Relaxed structures: Fm-3m Pd(100) on Pnma SrRuO3(010)

4 cells of Pd(100) on 1 of SrRuO3(010), with [01-1] along [100]; the film is strained by +1.0% and +0.4% in the plane and −1.0% along its normal. The learned potential PET-MAD placed the film on the substrate, for up to three pairs of terminations. DFT then relaxed up to 6 Å on each side of the interface, with the rest of the substrate held and the rest of the film rigid, and the same atoms of each slab alone.

The interface (18 O, 24 Pd, 6 Ru and 6 Sr atoms), relaxed in r2SCAN+rVV10:
54
Lattice="5.5315 0 0 0 5.5681 0 0 0 34.56" pbc="T T F"
Sr 2.642 0.018 6.508
Sr 5.408 2.766 6.508
O 2.786 3.092 6.508
O 0.02 5.261 6.508
O 3.987 1.23 8.245
O 1.221 1.554 8.245
Ru 0 0 8.47
Ru 2.766 2.784 8.47
O 4.31 4.014 8.696
O 1.545 4.338 8.696
O 5.511 0.307 10.432
O 2.745 2.476 10.432
Sr 0.124 2.802 10.432
Sr 2.889 5.55 10.432
O 4.315 4.007 12.153
O 1.549 4.345 12.153
Ru 5.528 0.005 12.376
Ru 2.763 2.779 12.376
O 3.978 1.224 12.63
O 1.213 1.559 12.63
O 2.789 3.122 14.327
O 0.023 5.229 14.327
Sr 2.639 0.024 14.369
Sr 5.405 2.76 14.369
O 3.987 1.246 16.112
O 1.221 1.537 16.111
Ru 2.742 2.791 16.297
Ru 5.508 5.561 16.297
O 4.303 4.005 16.51
O 1.537 4.346 16.511
Pd 1.29 1.41 18.403
Pd 4.055 1.364 18.403
Pd 1.354 4.185 18.496
Pd 4.12 4.157 18.496
Pd 2.725 0.006 20.419
Pd 5.486 0.019 20.409
Pd 2.721 2.757 20.409
Pd 5.491 2.77 20.419
Pd 1.343 4.174 22.333
Pd 4.109 4.17 22.333
Pd 1.336 1.39 22.352
Pd 4.102 1.386 22.352
Pd 2.722 2.78 24.273
Pd 5.488 2.78 24.273
Pd 2.722 5.564 24.273
Pd 5.488 5.564 24.273
Pd 1.339 1.388 26.182
Pd 4.104 1.388 26.182
Pd 1.339 4.172 26.182
Pd 4.104 4.172 26.182
Pd 2.723 2.781 28.08
Pd 5.488 2.781 28.08
Pd 2.723 5.565 28.08
Pd 5.488 5.565 28.08

The strained slab of Fm-3m Pd(100) alone (24 Pd atoms), relaxed in r2SCAN+rVV10:
24
Lattice="5.5315 0 0 0 5.5681 0 0 0 23.04" pbc="T T F"
Pd 1.343 1.397 6.759
Pd 4.111 1.392 6.761
Pd 1.342 4.181 6.759
Pd 4.106 4.174 6.76
Pd 2.724 2.784 8.659
Pd 5.489 2.784 8.658
Pd 2.723 5.567 8.657
Pd 5.489 5.567 8.657
Pd 1.338 1.391 10.566
Pd 4.104 1.388 10.567
Pd 1.341 4.175 10.567
Pd 4.105 4.172 10.567
Pd 2.721 2.78 12.475
Pd 5.487 2.78 12.475
Pd 2.721 5.564 12.475
Pd 5.487 5.564 12.475
Pd 1.338 1.387 14.384
Pd 4.104 1.387 14.384
Pd 1.338 4.171 14.384
Pd 4.104 4.171 14.384
Pd 2.722 2.78 16.281
Pd 5.488 2.78 16.281
Pd 2.722 5.564 16.281
Pd 5.488 5.564 16.281

The interface (18 O, 24 Pd, 6 Ru and 6 Sr atoms), relaxed in r2SCAN+rVV10:
54
Lattice="5.5315 0 0 0 5.5681 0 0 0 35.84" pbc="T T F"
O 4.31 4.014 6.824
O 1.545 4.338 6.824
Ru 0 0 7.05
Ru 2.766 2.784 7.05
O 3.987 1.23 7.275
O 1.221 1.554 7.275
Sr 2.642 0.018 9.011
Sr 5.408 2.766 9.011
O 2.786 3.092 9.011
O 0.02 5.261 9.011
O 3.987 1.23 10.748
O 1.221 1.554 10.748
Ru 0 0 10.974
Ru 2.766 2.784 10.974
O 4.31 4.014 11.199
O 1.545 4.338 11.199
O 5.517 0.266 12.912
O 2.751 2.519 12.912
Sr 0.124 2.792 12.924
Sr 2.89 5.56 12.924
O 4.339 3.989 14.697
O 1.574 4.363 14.697
Ru 2.77 2.792 14.924
Ru 0.004 5.56 14.924
O 3.963 1.204 15.079
O 1.197 1.58 15.08
Sr 5.423 2.793 16.824
O 2.782 3.003 16.811
O 0.016 5.35 16.811
Sr 2.656 5.562 16.824
Pd 1.233 1.413 19.491
Pd 3.998 1.412 19.491
Pd 1.231 4.196 19.495
Pd 3.997 4.197 19.495
Pd 2.615 0.02 21.409
Pd 5.379 0.02 21.396
Pd 2.613 2.806 21.396
Pd 5.38 2.804 21.409
Pd 1.231 1.412 23.319
Pd 3.997 1.413 23.319
Pd 1.231 4.197 23.322
Pd 3.997 4.196 23.322
Pd 2.614 0.021 25.258
Pd 5.38 0.021 25.258
Pd 2.614 2.805 25.258
Pd 5.38 2.805 25.258
Pd 1.231 1.412 27.167
Pd 3.996 1.412 27.167
Pd 1.231 4.196 27.167
Pd 3.996 4.196 27.167
Pd 2.614 0.021 29.064
Pd 5.38 0.021 29.064
Pd 2.614 2.805 29.064
Pd 5.38 2.805 29.064

The slab of Pnma SrRuO3(010) alone (18 O, 6 Ru and 6 Sr atoms), relaxed in r2SCAN+rVV10:
30
Lattice="5.5315 0 0 0 5.5681 0 0 0 23.04" pbc="T T F"
O 4.31 4.014 6.502
O 1.545 4.338 6.502
Ru 0 0 6.728
Ru 2.766 2.784 6.728
O 3.987 1.23 6.953
O 1.221 1.554 6.953
Sr 2.642 0.018 8.69
Sr 5.408 2.766 8.69
O 2.786 3.092 8.69
O 0.02 5.261 8.69
O 3.987 1.23 10.426
O 1.221 1.554 10.426
Ru 0 0 10.652
Ru 2.766 2.784 10.652
O 4.31 4.014 10.877
O 1.545 4.338 10.877
O 5.519 0.257 12.594
O 2.752 2.528 12.594
Sr 0.121 2.797 12.582
Sr 2.887 5.555 12.582
O 4.339 3.988 14.409
O 1.573 4.364 14.409
Ru 5.53 0.003 14.594
Ru 2.764 2.781 14.594
O 3.97 1.213 14.761
O 1.204 1.571 14.762
Sr 5.417 2.836 16.364
Sr 2.651 5.516 16.364
O 2.784 2.974 16.566
O 0.017 5.378 16.566
